Relaxed point defects in SnGe7Te8 (R3m)

Each is one defect in a periodic cell, named by the atoms that it adds and removes. Nearby atoms may have rearranged, and its site needn't be the most stable one. Unless it was free, the lattice is the bulk crystal's, which may come from another functional.

One interstitial Sn atom (Ge28Sn5Te32, charge +2), relaxed in r2SCAN+rVV10:
65
Lattice="-8.4153 -4.8586 7.2788 0 9.7171 7.2788 -8.4153 4.8586 -7.2788" pbc="T T T"
Te -8.424 7.207 -5.366
Te -8.43 4.738 -2.527
Te -10.447 8.267 -1.783
Te -6.39 8.273 -1.794
Te -10.545 1.191 -1.681
Te -6.285 1.185 -1.689
Te -12.696 4.646 -1.725
Te -4.133 4.641 -1.748
Te -8.417 11.877 -1.668
Ge -5.954 3.468 -0.175
Ge -8.413 7.584 -0.156
Ge -12.629 0.168 -0.117
Ge -4.198 0.167 -0.124
Ge -10.897 3.45 -0.136
Sn -12.572 7.279 0.088
Sn -4.261 7.272 0.077
Sn -8.411 0.214 0.156
Sn -8.421 4.821 0.387
Te -10.594 13.132 1.832
Te -6.24 13.138 1.831
Te -12.472 2.372 1.875
Te -4.374 2.391 1.85
Te -8.418 9.386 1.903
Te -6.308 -1.355 2.044
Te -14.735 5.87 2.042
Te -2.104 5.873 2.037
Te -12.643 9.577 2.086
Te -4.189 9.571 2.076
Te -8.412 2.392 2.369
Te -10.522 6.016 2.423
Te -6.305 6.015 2.428
Ge -8.415 12.15 3.256
Ge -14.787 1.333 3.502
Ge -2.063 1.349 3.496
Ge -4.215 -2.373 3.557
Ge -8.409 -2.261 3.635
Ge -10.555 8.579 3.582
Ge -6.27 8.576 3.58
Ge -10.579 1.424 3.716
Ge -6.24 1.437 3.707
Ge -12.713 5.026 3.784
Ge -4.114 5.024 3.781
Ge -8.406 5.07 4.039
Te -14.657 10.823 5.535
Te -2.179 10.822 5.529
Te -8.413 -0.135 5.632
Te -10.492 3.502 5.714
Te -6.34 3.508 5.719
Te -12.6 7.178 5.7
Te -4.234 7.177 5.696
Te -8.415 7.224 5.847
Sn -8.415 -4.8 7.228
Ge -10.463 -1.052 7.239
Ge -14.705 6.191 7.234
Ge -2.124 6.192 7.232
Ge -6.361 -1.052 7.251
Ge -8.412 2.584 7.34
Ge -10.519 6.25 7.368
Ge -6.302 6.257 7.372
Te -8.415 4.695 9.311
Te -10.517 8.352 9.318
Ge -12.599 7.34 10.825
Ge -8.414 0.064 10.905
Ge -10.491 3.791 10.931
Ge -6.331 3.798 10.939

One interstitial Sn atom (Ge28Sn5Te32), loosely relaxed in r2SCAN+rVV10:
65
Lattice="-8.4153 -4.8586 7.2788 0 9.7171 7.2788 -8.4153 4.8586 -7.2788" pbc="T T T"
Te -10.623 3.529 -5.279
Te -8.477 7.24 -5.208
Ge -8.491 2.622 -3.693
Ge -10.32 6.319 -3.371
Te -4.289 4.661 -1.83
Te -8.534 4.687 -1.691
Te -6.407 8.348 -1.676
Te -12.71 4.627 -1.562
Te -8.458 11.953 -1.599
Te -10.309 8.356 -1.427
Ge -12.687 0.186 -0.078
Ge -2.297 3.741 -0.086
Ge -6.335 3.768 -0.106
Sn -8.467 0.106 -0.007
Sn -0.083 0.129 0.015
Ge -10.534 3.788 0.044
Sn -4.26 7.306 0.032
Ge -8.311 7.396 0.128
Ge -10.493 11.091 0.092
Te -4.341 2.236 1.158
Te -6.384 13.189 1.948
Te -12.717 2.253 1.985
Te -8.586 2.398 1.96
Te -6.365 5.756 2.023
Te -2.135 5.796 1.993
Te -8.472 9.543 2.019
Te -4.268 9.554 2.038
Te -14.807 5.876 2.054
Te -10.576 5.868 2.063
Te -12.692 9.642 2.11
Ge -12.683 -2.318 3.55
Ge -4.224 5.122 3.542
Ge -4.261 -2.288 3.649
Ge -8.478 -2.249 3.591
Ge -14.798 1.376 3.64
Ge -10.621 1.378 3.613
Ge -6.36 8.635 3.614
Ge -8.491 4.909 3.704
Ge -0.041 4.936 3.7
Ge -12.684 4.995 3.662
Ge -10.591 8.68 3.658
Sn -6.536 1.283 3.768
Ge -4.155 2.612 3.756
Te -6.361 10.786 5.394
Te -2.191 10.798 5.397
Te -14.732 10.819 5.54
Te -10.664 10.824 5.535
Te -8.473 -0.182 5.63
Te -10.55 3.483 5.586
Te -4.268 6.919 5.623
Te -12.691 7.136 5.628
Te -8.515 7.077 5.641
Te -6.6 3.565 5.867
Ge -4.265 9.729 6.897
Ge -6.416 -1.069 7.337
Ge -14.765 6.226 7.275
Ge -10.604 6.219 7.263
Ge -6.466 6.162 7.301
Sn -4.261 2.506 7.407
Ge -8.609 2.592 7.398
Te -10.586 8.326 9.224
Te -8.479 4.714 9.311
Te -6.347 8.338 9.259
Ge -10.577 3.787 10.886
Ge -6.358 3.827 10.95

One interstitial Sn atom (Ge28Sn5Te32, charge -2), loosely relaxed in r2SCAN+rVV10:
65
Lattice="-8.4153 -4.8586 7.2788 0 9.7171 7.2788 -8.4153 4.8586 -7.2788" pbc="T T T"
Te -8.443 4.778 -2.748
Te -4.174 4.699 -1.769
Te -10.429 8.208 -1.781
Te -6.416 8.205 -1.806
Te -10.547 1.281 -1.666
Te -6.291 1.27 -1.667
Te -12.649 4.705 -1.736
Te -8.416 11.856 -1.682
Ge -12.604 0.23 -0.065
Ge -4.224 0.222 -0.077
Ge -8.413 7.487 -0.086
Sn -8.409 4.81 -0.04
Sn -8.416 0.248 0.105
Ge -10.851 3.709 0.094
Ge -5.971 3.706 0.066
Sn -12.576 7.31 0.112
Sn -4.27 7.298 0.095
Te -10.579 13.057 1.804
Te -6.257 13.059 1.804
Te -12.525 2.316 1.941
Te -4.319 2.311 1.937
Te -6.317 -1.347 2.028
Te -14.74 5.881 2.09
Te -2.102 5.879 2.077
Te -8.416 9.461 2.063
Te -12.617 9.615 2.126
Te -4.216 9.596 2.106
Te -8.418 2.392 2.305
Te -10.602 5.971 2.314
Te -6.236 5.963 2.331
Ge -8.422 12.052 3.363
Ge -14.802 1.363 3.466
Ge -2.054 1.389 3.482
Ge -12.638 -2.304 3.585
Ge -4.182 -2.286 3.601
Ge -8.411 -2.212 3.65
Ge -0.003 4.933 3.695
Ge -10.519 8.642 3.687
Ge -6.304 8.639 3.684
Ge -10.576 1.415 3.755
Ge -6.255 1.425 3.753
Ge -12.701 5.01 3.798
Ge -8.414 5.009 3.828
Ge -4.125 5.007 3.796
Te -14.644 10.848 5.548
Te -2.191 10.841 5.536
Te -8.417 -0.139 5.691
Te -10.472 3.523 5.709
Te -6.373 3.532 5.709
Te -4.215 7.148 5.704
Te -12.62 7.153 5.708
Te -8.417 7.192 5.783
Ge -14.727 6.105 7.231
Ge -2.1 6.107 7.229
Sn -8.418 -4.796 7.251
Ge -10.519 -1.028 7.319
Ge -6.311 -1.029 7.342
Ge -8.417 2.596 7.342
Ge -10.517 6.256 7.346
Ge -6.308 6.259 7.347
Te -8.423 -2.457 9.06
Te -8.417 4.71 9.334
Te -10.514 8.361 9.302
Ge -10.52 3.813 10.95
Ge -6.304 3.822 10.964

One interstitial Sn atom (Ge28Sn5Te32, charge -1, atomic moments summing to 0.6 μB), loosely relaxed in r2SCAN+rVV10:
65
Lattice="-8.4153 -4.8586 7.2788 0 9.7171 7.2788 -8.4153 4.8586 -7.2788" pbc="T T T"
Te -10.642 3.567 -5.26
Te -8.486 7.236 -5.215
Ge -8.5 2.625 -3.692
Ge -10.334 6.316 -3.375
Te -4.289 4.659 -1.869
Te -8.544 4.688 -1.689
Te -6.409 8.347 -1.675
Te -8.472 11.952 -1.593
Te -12.719 4.623 -1.518
Te -10.334 8.384 -1.443
Ge -12.689 0.198 -0.069
Ge -2.3 3.734 -0.093
Ge -6.329 3.756 -0.115
Sn -8.461 0.116 -0.013
Sn -0.095 0.136 0.004
Ge -10.531 3.791 0.068
Sn -4.26 7.298 0.05
Ge -8.331 7.402 0.115
Te -4.323 2.26 1.084
Te -12.712 2.252 1.999
Te -8.564 2.385 1.97
Te -6.358 5.732 1.997
Te -2.151 5.76 1.986
Te -8.473 9.539 2.024
Te -4.272 9.544 2.02
Te -6.391 13.191 1.952
Te -14.802 5.884 2.069
Te -10.572 5.88 2.075
Te -12.692 9.655 2.117
Ge -12.685 -2.323 3.556
Ge -8.478 -2.248 3.588
Ge -10.604 1.38 3.634
Ge -4.13 2.587 3.624
Ge -4.241 5.068 3.577
Ge -6.36 8.591 3.597
Ge -4.266 -2.267 3.659
Ge -14.805 1.38 3.651
Ge -8.473 4.912 3.695
Ge -0.055 4.937 3.698
Ge -12.682 5.001 3.672
Ge -10.588 8.684 3.656
Sn -6.489 1.308 3.809
Te -6.357 10.749 5.374
Te -2.197 10.757 5.376
Te -14.73 10.822 5.544
Te -10.667 10.828 5.539
Te -8.463 -0.191 5.62
Te -10.543 3.483 5.593
Te -12.693 7.138 5.641
Te -4.258 7.02 5.683
Te -8.506 7.079 5.651
Te -6.577 3.579 5.856
Ge -4.27 9.678 6.923
Ge -14.775 6.227 7.282
Ge -10.6 6.221 7.274
Ge -6.422 6.192 7.303
Ge -6.431 -1.075 7.363
Sn -4.26 2.511 7.391
Ge -8.59 2.589 7.389
Ge -2.122 6.253 7.372
Te -10.585 8.326 9.224
Te -8.486 4.702 9.312
Te -6.331 8.375 9.27
Ge -10.59 3.742 10.874
Ge -6.369 3.829 10.94

One interstitial Sn atom (Ge28Sn5Te32, charge +1, atomic moments summing to 0.6 μB), relaxed in r2SCAN+rVV10:
65
Lattice="-8.4153 -4.8586 7.2788 0 9.7171 7.2788 -8.4153 4.8586 -7.2788" pbc="T T T"
Te -10.636 3.545 -5.263
Te -8.467 7.229 -5.205
Ge -8.5 2.606 -3.718
Ge -10.26 6.256 -3.405
Te -4.287 4.655 -1.801
Te -8.556 4.703 -1.716
Te -6.416 8.354 -1.691
Te -8.462 11.948 -1.596
Te -12.708 4.629 -1.52
Te -10.34 8.374 -1.453
Ge -12.689 0.169 -0.079
Ge -6.328 3.77 -0.108
Ge -2.271 3.764 -0.084
Sn -8.48 0.085 -0.021
Sn -0.082 0.109 0
Ge -10.568 3.793 0.039
Sn -4.264 7.316 0.017
Ge -8.329 7.429 0.115
Sn -12.675 7.383 0.158
Te -4.31 2.272 1.2
Te -12.71 2.253 1.964
Te -8.588 2.382 1.973
Te -6.368 5.76 2.002
Te -2.144 5.798 1.994
Te -8.481 9.553 2.022
Te -4.271 9.558 2.043
Te -6.386 13.189 1.954
Te -14.801 5.875 2.058
Te -10.576 5.87 2.06
Te -12.692 9.658 2.13
Ge -12.688 -2.329 3.55
Ge -4.239 5.134 3.543
Ge -8.482 -2.276 3.569
Ge -14.773 1.385 3.623
Ge -10.629 1.384 3.6
Ge -6.369 8.645 3.615
Ge -4.259 -2.295 3.669
Sn -6.584 1.232 3.727
Ge -8.495 4.918 3.685
Ge -0.035 4.94 3.696
Ge -12.68 5 3.671
Ge -10.596 8.683 3.663
Ge -4.156 2.57 3.818
Te -6.362 10.785 5.406
Te -2.205 10.787 5.411
Te -10.665 10.821 5.547
Te -8.446 -0.182 5.615
Te -10.538 3.484 5.573
Te -4.263 6.944 5.622
Te -12.692 7.136 5.632
Te -8.519 7.072 5.64
Te -14.732 10.816 5.554
Te -6.566 3.582 5.857
Ge -4.277 9.732 6.898
Ge -6.385 -1.075 7.349
Ge -14.764 6.225 7.28
Ge -10.611 6.216 7.268
Ge -6.466 6.161 7.275
Ge -8.585 2.604 7.38
Ge -2.079 6.244 7.371
Te -10.594 8.32 9.231
Te -8.476 4.714 9.313
Te -6.336 8.337 9.282
Ge -10.575 3.789 10.886
Ge -6.36 3.828 10.955

One interstitial Te atom (Ge28Sn4Te33, charge -2), loosely relaxed in r2SCAN+rVV10:
65
Lattice="-8.4153 -4.8586 7.2788 0 9.7171 7.2788 -8.4153 4.8586 -7.2788" pbc="T T T"
Sn -8.339 4.873 -7.09
Te -8.388 7.207 -5.205
Te -6.299 3.414 -5.056
Ge -12.571 2.419 -3.556
Ge -8.431 2.483 -3.543
Ge -4.139 2.513 -3.392
Te -10.417 8.393 -1.846
Te -12.643 4.576 -1.705
Te -8.374 4.632 -1.726
Te -4.16 4.74 -1.568
Te -8.316 11.953 -1.606
Te -2.182 1.08 -1.46
Ge -10.484 3.698 -0.123
Ge -8.317 7.53 -0.149
Ge -6.273 3.772 -0.028
Ge -4.241 0.072 0.084
Ge -10.413 11.061 0.113
Te -10.488 5.864 1.602
Te -8.202 9.583 1.719
Te -6.231 5.898 1.792
Te -12.579 2.025 1.855
Te -8.405 2.108 1.874
Te -4.182 2.228 1.965
Te -2.054 6.033 1.981
Te -10.527 13.088 2.059
Te -4.028 9.648 2.178
Te -10.396 -1.476 2.447
Ge -12.626 4.917 3.201
Ge -8.413 4.943 3.316
Ge -6.299 1.323 3.549
Ge -10.365 8.582 3.52
Ge -10.485 1.2 3.56
Ge -2.067 1.387 3.646
Ge -4.163 5.082 3.569
Ge -6.227 8.673 3.616
Ge -14.708 1.405 3.656
Ge -14.528 8.527 3.785
Ge -8.293 -2.424 3.93
Ge -2.199 8.6 4.086
Te -12.367 7.071 4.803
Te -8.384 7.164 4.898
Te -10.588 3.538 5.11
Te -6.393 3.573 5.248
Te -14.71 3.605 5.401
Te -10.54 10.584 5.502
Te -4.171 7.054 5.637
Te -6.286 10.658 5.638
Te -14.565 10.64 5.675
Te -8.442 0.046 5.781
Ge -8.573 3.017 6.882
Sn -4.258 2.558 7.132
Sn -12.524 2.712 7.213
Ge -12.52 9.698 7.226
Ge -6.367 -0.993 7.274
Sn -8.425 9.479 7.345
Ge -10.469 -0.924 7.385
Te -9.144 5.807 7.428
Ge -6.192 6.125 7.421
Ge -11.962 7.1 7.457
Ge -14.576 6.34 7.558
Te -6.412 1.113 9.095
Te -4.328 4.752 9.12
Te -6.297 8.15 9.386
Te -8.502 4.755 9.991
Ge -8.386 0.233 10.916

One interstitial Te atom (Ge28Sn4Te33), loosely relaxed in r2SCAN+rVV10:
65
Lattice="-8.4153 -4.8586 7.2788 0 9.7171 7.2788 -8.4153 4.8586 -7.2788" pbc="T T T"
Sn -8.485 4.897 -7.14
Te -8.421 7.197 -5.218
Ge -8.444 2.528 -3.624
Ge -4.277 2.45 -3.595
Ge -12.589 2.543 -3.402
Te -10.475 8.389 -1.845
Te -6.386 8.37 -1.817
Te -4.19 4.606 -1.698
Te -8.442 4.659 -1.724
Te -12.655 4.729 -1.571
Te -8.411 11.935 -1.629
Te -14.655 1.128 -1.471
Ge -8.443 7.461 -0.16
Ge -6.329 3.738 -0.097
Ge -10.509 3.783 -0.039
Ge -12.594 0.123 0.064
Te -6.309 5.871 1.714
Te -4.215 2.118 1.834
Te -10.594 5.902 1.806
Te -8.527 9.546 1.819
Te -8.43 2.161 1.875
Te -4.127 9.598 1.915
Te -12.65 2.257 1.967
Te -14.761 6.038 2.004
Te -6.331 13.114 2.019
Te -12.772 9.677 2.133
Te -10.568 13.104 2.064
Te -6.431 -1.4 2.529
Ge -4.166 4.988 3.3
Ge -8.422 4.971 3.351
Ge -10.527 1.34 3.532
Ge -6.295 1.341 3.521
Ge -12.637 5.055 3.533
Ge -14.735 1.371 3.63
Ge -2.106 1.351 3.568
Ge -6.42 8.608 3.595
Ge -10.507 8.677 3.592
Ge -2.38 8.525 3.773
Ge -8.615 -2.391 3.908
Ge -14.578 8.687 3.989
Te -8.561 7.185 4.951
Te -6.269 3.547 5.124
Te -4.224 7.009 5.159
Te -10.447 3.526 5.28
Te -6.322 10.655 5.523
Te -12.68 7.077 5.634
Te -10.544 10.679 5.623
Te -2.288 10.68 5.674
Te -8.389 0.022 5.771
Ge -8.278 2.756 6.825
Sn -12.563 2.527 7.145
Sn -4.267 2.647 7.15
Ge -2.109 6.212 7.165
Ge -4.314 9.735 7.238
Ge -10.485 -0.981 7.285
Ge -14.739 6.216 7.317
Sn -8.409 9.546 7.343
Ge -6.335 -0.94 7.373
Te -7.804 5.669 7.429
Ge -10.688 6.172 7.354
Ge -5.398 6.818 7.829
Te -10.398 1.126 9.15
Te -10.571 8.177 9.344
Te -8.377 4.781 10.025
Ge -8.386 0.173 10.858

One interstitial Te atom (Ge28Sn4Te33, charge -1, atomic moments summing to 0.5 μB), relaxed in r2SCAN+rVV10:
65
Lattice="-8.4153 -4.8586 7.2788 0 9.7171 7.2788 -8.4153 4.8586 -7.2788" pbc="T T T"
Sn -8.343 4.877 -7.112
Te -8.4 7.201 -5.205
Te -6.29 3.415 -5.094
Ge -12.56 2.437 -3.575
Ge -8.418 2.51 -3.557
Ge -4.166 2.522 -3.388
Te -10.422 8.376 -1.824
Te -12.645 4.587 -1.701
Te -8.373 4.649 -1.715
Te -4.161 4.741 -1.569
Te -8.337 11.929 -1.582
Te -2.168 1.102 -1.466
Ge -8.314 7.5 -0.176
Ge -10.488 3.713 -0.108
Ge -6.281 3.77 -0.032
Ge -4.229 0.09 0.074
Ge -10.473 11.068 0.057
Ge -6.274 11.128 0.235
Te -10.483 5.876 1.628
Te -8.178 9.579 1.738
Te -12.597 2.067 1.849
Te -6.214 5.896 1.796
Te -8.402 2.126 1.872
Te -4.176 2.24 1.97
Te -2.055 6.028 1.993
Te -10.51 13.094 2.04
Te -4.014 9.642 2.174
Te -10.408 -1.452 2.451
Ge -12.608 4.948 3.218
Ge -8.39 4.955 3.32
Ge -10.509 1.252 3.534
Ge -6.298 1.332 3.542
Ge -4.161 5.058 3.548
Ge -14.715 1.399 3.634
Ge -2.078 1.376 3.642
Ge -10.425 8.572 3.603
Ge -6.256 8.679 3.59
Ge -14.522 8.55 3.775
Ge -8.272 -2.418 3.9
Ge -2.201 8.63 4.053
Te -12.434 7.065 4.912
Te -8.347 7.186 4.902
Te -10.583 3.539 5.098
Te -6.392 3.562 5.258
Te -14.716 3.595 5.406
Te -10.535 10.604 5.53
Te -6.28 10.661 5.634
Te -4.154 7.058 5.651
Te -14.553 10.646 5.679
Te -8.442 0.044 5.772
Ge -8.568 2.929 6.848
Sn -4.267 2.542 7.131
Sn -12.527 2.692 7.181
Ge -6.364 -0.991 7.279
Ge -12.522 9.706 7.261
Ge -10.47 -0.932 7.377
Te -9.131 5.793 7.4
Ge -6.172 6.148 7.402
Sn -8.415 9.5 7.352
Ge -11.795 6.949 7.614
Te -6.415 1.111 9.119
Te -4.354 4.756 9.13
Te -6.28 8.174 9.372
Te -8.494 4.765 9.966
Ge -8.399 0.196 10.889
